Relaxed structures: F-43m ZnSe(110) on I-42d CuGaSe2(101)

3 cells of ZnSe(110) on 2 of CuGaSe2(101), with [001] along [010]; the film is strained by +3.4% and −0.9% in the plane and −0.3% along its normal. The learned potential PET-MAD placed the film on the substrate, for up to three pairs of terminations. DFT then relaxed up to 6 Å on each side of the interface, with the rest of the substrate held and the rest of the film rigid, and the same atoms of each slab alone.

The interface (20 Cu, 20 Ga, 70 Se and 30 Zn atoms), relaxed in r2SCAN+rVV10:
140
Lattice="5.5943 0 0 0 12.3769 0 0 0 57.6" pbc="T T F"
Se 4.212 5.305 6.895
Se 1.415 11.493 6.895
Se 1.314 2.914 7.906
Se 4.111 9.103 7.906
Ga 2.404 0.838 8.083
Ga 5.201 7.027 8.083
Ga 2.785 4.657 8.68
Ga 5.582 10.845 8.68
Se 4.281 0.423 9.459
Se 1.484 6.612 9.459
Cu 0.112 2.336 9.899
Cu 2.91 8.524 9.899
Se 4.198 4.105 10.596
Se 1.401 10.294 10.596
Cu 5.562 5.978 11.212
Cu 2.765 12.167 11.212
Se 1.393 1.666 11.83
Se 4.191 7.855 11.83
Ga 2.797 3.527 12.471
Ga 0 9.715 12.471
Se 1.377 5.39 13.095
Se 4.174 11.579 13.095
Ga 0 1.065 13.719
Ga 2.797 7.253 13.719
Se 4.196 2.938 14.362
Se 1.399 9.126 14.362
Cu 0 4.791 14.967
Cu 2.797 10.98 14.967
Se 1.42 0.466 15.59
Se 4.217 6.654 15.59
Cu 2.797 2.329 16.214
Cu 0 8.518 16.214
Se 1.399 4.183 16.819
Se 4.196 10.371 16.819
Ga 2.797 6.055 17.462
Ga 0 12.244 17.462
Se 4.174 1.73 18.085
Se 1.377 7.919 18.085
Ga 0 3.593 18.709
Ga 2.797 9.782 18.709
Se 4.196 5.466 19.352
Se 1.399 11.655 19.352
Cu 2.797 1.131 19.957
Cu 0 7.32 19.957
Se 1.42 2.994 20.581
Se 4.217 9.183 20.581
Cu 2.797 4.858 21.204
Cu 0 11.046 21.204
Se 4.196 0.523 21.809
Se 1.399 6.711 21.809
Ga 0 2.396 22.452
Ga 2.797 8.584 22.452
Se 4.174 4.259 23.076
Se 1.377 10.447 23.076
Ga 0 6.122 23.699
Ga 2.797 12.31 23.699
Se 1.399 1.806 24.343
Se 4.196 7.995 24.343
Cu 2.797 3.66 24.947
Cu 0 9.848 24.947
Se 1.42 5.523 25.571
Se 4.217 11.711 25.571
Cu 5.592 1.213 26.211
Cu 2.84 7.34 26.218
Se 4.241 3.079 26.816
Se 1.347 9.169 26.772
Ga 2.704 11.082 27.312
Ga 0.027 4.947 27.509
Se 1.573 0.698 27.966
Se 4.046 6.722 28.192
Ga 5.445 8.63 28.604
Ga 3.042 2.507 28.851
Se 4.032 10.488 29.184
Cu 5.449 12.299 29.26
Se 1.578 4.457 29.378
Cu 2.485 6.534 30.225
Se 4.678 1.706 30.521
Se 0.749 8.248 30.747
Cu 2.387 9.858 30.765
Cu 0.946 2.987 31.097
Se 3.145 6.676 32.566
Zn 4.555 8.729 32.578
Zn 3.98 0.72 32.674
Se 3.102 10.838 32.741
Se 2.507 2.707 32.837
Zn 3.981 4.549 33.176
Zn 1.612 6.77 34.526
Se 0.035 0.535 34.586
Zn 1.537 10.88 34.609
Se 0.23 8.791 34.654
Se 0.148 4.716 34.764
Zn 1.326 2.572 34.911
Zn 4.298 0.508 36.644
Se 2.914 6.766 36.63
Zn 4.322 8.806 36.623
Se 2.956 2.606 36.707
Zn 4.254 4.726 36.709
Se 2.917 10.856 36.655
Se 0.13 0.554 38.644
Zn 1.498 2.617 38.645
Se 0.13 4.68 38.644
Zn 1.498 6.743 38.645
Se 0.13 8.805 38.644
Zn 1.498 10.868 38.645
Zn 4.295 0.554 40.634
Se 2.927 2.617 40.633
Zn 4.295 4.68 40.634
Se 2.927 6.742 40.633
Zn 4.295 8.806 40.634
Se 2.927 10.868 40.633
Se 0.13 0.554 42.622
Zn 1.498 2.617 42.623
Se 0.13 4.68 42.622
Zn 1.498 6.743 42.623
Se 0.13 8.805 42.622
Zn 1.498 10.868 42.623
Zn 4.295 0.554 44.612
Se 2.927 2.617 44.611
Zn 4.295 4.68 44.612
Se 2.927 6.742 44.611
Zn 4.295 8.806 44.612
Se 2.927 10.868 44.611
Se 0.116 0.56 46.612
Zn 1.489 2.624 46.578
Se 0.116 4.686 46.612
Zn 1.489 6.75 46.578
Se 0.116 8.811 46.612
Zn 1.489 10.875 46.578
Se 2.932 2.627 48.572
Se 2.932 6.753 48.572
Se 2.932 10.878 48.572
Zn 4.303 0.565 48.653
Zn 4.303 4.691 48.653
Zn 4.303 8.816 48.653
Zn 1.084 2.628 50.104
Zn 1.084 6.754 50.104
Zn 1.084 10.88 50.104
Se 0.011 0.566 50.707
Se 0.011 4.691 50.707
Se 0.011 8.817 50.707

The strained slab of F-43m ZnSe(110) alone (30 Se and 30 Zn atoms), relaxed in r2SCAN+rVV10:
60
Lattice="5.5943 0 0 0 12.3769 0 0 0 32" pbc="T T F"
Se 2.801 2.619 6.919
Se 2.8 6.745 6.919
Se 2.799 10.87 6.918
Zn 3.876 0.556 7.521
Zn 3.876 4.683 7.52
Zn 3.876 8.808 7.521
Zn 1.503 2.619 8.977
Zn 1.502 6.745 8.977
Zn 1.502 10.87 8.977
Se 0.129 0.556 9.057
Se 0.128 4.681 9.057
Se 0.128 8.807 9.057
Se 2.91 2.617 11.017
Se 2.909 6.742 11.017
Se 2.909 10.868 11.017
Zn 4.285 0.554 11.055
Zn 4.285 4.68 11.055
Zn 4.285 8.805 11.054
Se 0.132 0.55 13.02
Zn 1.5 2.613 13.02
Se 0.132 4.676 13.02
Zn 1.5 6.739 13.02
Se 0.132 8.801 13.02
Zn 1.5 10.864 13.02
Zn 4.298 0.55 15.009
Se 2.929 2.613 15.009
Zn 4.298 4.676 15.009
Se 2.929 6.738 15.009
Zn 4.298 8.802 15.009
Se 2.929 10.864 15.009
Se 0.132 0.55 16.998
Zn 1.5 2.613 16.998
Se 0.132 4.676 16.998
Zn 1.5 6.739 16.998
Se 0.132 8.801 16.998
Zn 1.5 10.864 16.998
Zn 4.298 0.55 18.987
Se 2.929 2.613 18.987
Zn 4.298 4.676 18.987
Se 2.929 6.738 18.987
Zn 4.298 8.802 18.987
Se 2.929 10.864 18.987
Se 0.118 0.556 20.988
Zn 1.491 2.62 20.953
Se 0.118 4.682 20.988
Zn 1.491 6.746 20.953
Se 0.118 8.807 20.988
Zn 1.491 10.871 20.953
Se 2.934 2.623 22.947
Se 2.934 6.749 22.947
Se 2.934 10.874 22.947
Zn 4.305 0.561 23.029
Zn 4.305 4.687 23.029
Zn 4.305 8.812 23.029
Zn 1.086 2.624 24.48
Zn 1.086 6.75 24.48
Zn 1.086 10.876 24.48
Se 0.013 0.561 25.082
Se 0.013 4.687 25.082
Se 0.013 8.813 25.082

The interface (20 Cu, 20 Ga, 70 Se and 30 Zn atoms), relaxed in r2SCAN+rVV10:
140
Lattice="5.5943 0 0 0 12.3769 0 0 0 57.6" pbc="T T F"
Se 3.815 1.667 6.929
Se 1.018 7.855 6.929
Cu 5.514 0.382 7.62
Cu 2.717 6.571 7.62
Cu 5.272 2.949 8.215
Cu 2.475 9.137 8.215
Se 4.3 5.226 8.512
Se 1.503 11.415 8.512
Ga 2.882 1.01 9.021
Ga 0.085 7.199 9.021
Se 1.42 2.841 9.766
Se 4.217 9.029 9.766
Ga 2.802 4.752 10.362
Ga 0.004 10.941 10.362
Se 4.192 0.419 11.001
Se 1.395 6.607 11.001
Cu 5.589 2.265 11.604
Cu 2.792 8.454 11.604
Se 4.217 4.126 12.228
Se 1.42 10.314 12.228
Cu 0 5.989 12.852
Cu 2.797 12.177 12.852
Se 1.399 1.654 13.456
Se 4.196 7.842 13.456
Ga 2.797 3.527 14.099
Ga 0 9.715 14.099
Se 1.377 5.39 14.723
Se 4.174 11.579 14.723
Ga 0 1.065 15.347
Ga 2.797 7.253 15.347
Se 4.196 2.938 15.99
Se 1.399 9.126 15.99
Cu 0 4.791 16.594
Cu 2.797 10.98 16.594
Se 1.42 0.466 17.218
Se 4.217 6.654 17.218
Cu 2.797 2.329 17.842
Cu 0 8.518 17.842
Se 1.399 4.183 18.446
Se 4.196 10.371 18.446
Ga 2.797 6.055 19.089
Ga 0 12.244 19.089
Se 4.174 1.73 19.713
Se 1.377 7.919 19.713
Ga 0 3.593 20.337
Ga 2.797 9.782 20.337
Se 4.196 5.466 20.98
Se 1.399 11.655 20.98
Cu 2.797 1.131 21.584
Cu 0 7.32 21.584
Se 1.42 2.994 22.208
Se 4.217 9.183 22.208
Cu 2.797 4.858 22.832
Cu 0 11.046 22.832
Se 4.196 0.523 23.437
Se 1.399 6.711 23.437
Ga 0 2.396 24.08
Ga 2.797 8.584 24.08
Se 4.174 4.259 24.703
Se 1.377 10.447 24.703
Ga 0 6.122 25.327
Ga 2.797 12.31 25.327
Se 1.414 1.832 25.937
Se 4.154 7.942 26.02
Cu 5.559 9.8 26.527
Cu 2.817 3.664 26.579
Se 1.432 5.52 27.221
Se 4.252 11.705 27.15
Cu 5.534 1.283 27.725
Cu 2.85 7.311 27.99
Se 1.402 9.203 28.344
Se 4.131 3.067 28.485
Ga 2.688 11.217 28.925
Ga 0.034 4.837 29.062
Se 1.366 0.668 29.525
Se 4.284 6.688 29.942
Ga 5.545 8.78 30.184
Ga 3.083 2.065 30.558
Se 1.736 4.342 30.805
Se 3.753 10.212 30.823
Zn 4.491 1.838 32.521
Zn 4.758 6.476 32.531
Se 0.587 8.468 32.602
Se 0.261 4.214 32.69
Se 0.675 0.235 32.757
Zn 4.939 10.673 32.927
Se 3.295 6.362 34.51
Zn 1.903 4.305 34.609
Zn 2.047 8.479 34.63
Se 3.302 2.3 34.663
Se 3.296 10.563 34.714
Zn 1.888 0.273 34.773
Zn 4.728 2.295 36.632
Se 0.499 4.357 36.613
Zn 4.703 6.4 36.58
Se 0.523 8.436 36.578
Se 0.455 0.217 36.72
Zn 4.75 10.5 36.652
Zn 1.93 0.212 38.616
Se 3.298 2.275 38.615
Zn 1.93 4.338 38.616
Se 3.298 6.4 38.615
Zn 1.93 8.463 38.616
Se 3.298 10.526 38.615
Se 0.501 0.212 40.604
Zn 4.727 2.275 40.605
Se 0.501 4.338 40.604
Zn 4.727 6.401 40.605
Se 0.501 8.463 40.604
Zn 4.727 10.526 40.605
Zn 1.93 0.212 42.594
Se 3.298 2.275 42.593
Zn 1.93 4.338 42.594
Se 3.298 6.4 42.593
Zn 1.93 8.463 42.594
Se 3.298 10.526 42.593
Se 0.501 0.212 44.582
Zn 4.727 2.275 44.583
Se 0.501 4.338 44.582
Zn 4.727 6.401 44.583
Se 0.501 8.463 44.582
Zn 4.727 10.526 44.583
Zn 1.94 0.219 46.549
Zn 1.94 4.345 46.549
Zn 1.94 8.47 46.549
Se 3.313 2.281 46.584
Se 3.313 6.407 46.584
Se 3.313 10.532 46.584
Se 0.497 0.222 48.543
Se 0.497 4.348 48.543
Se 0.497 8.473 48.543
Zn 4.72 2.286 48.624
Zn 4.72 6.411 48.624
Zn 4.72 10.537 48.624
Zn 2.344 0.224 50.075
Zn 2.344 4.349 50.075
Zn 2.344 8.475 50.075
Se 3.418 2.286 50.678
Se 3.418 6.412 50.678
Se 3.418 10.537 50.678
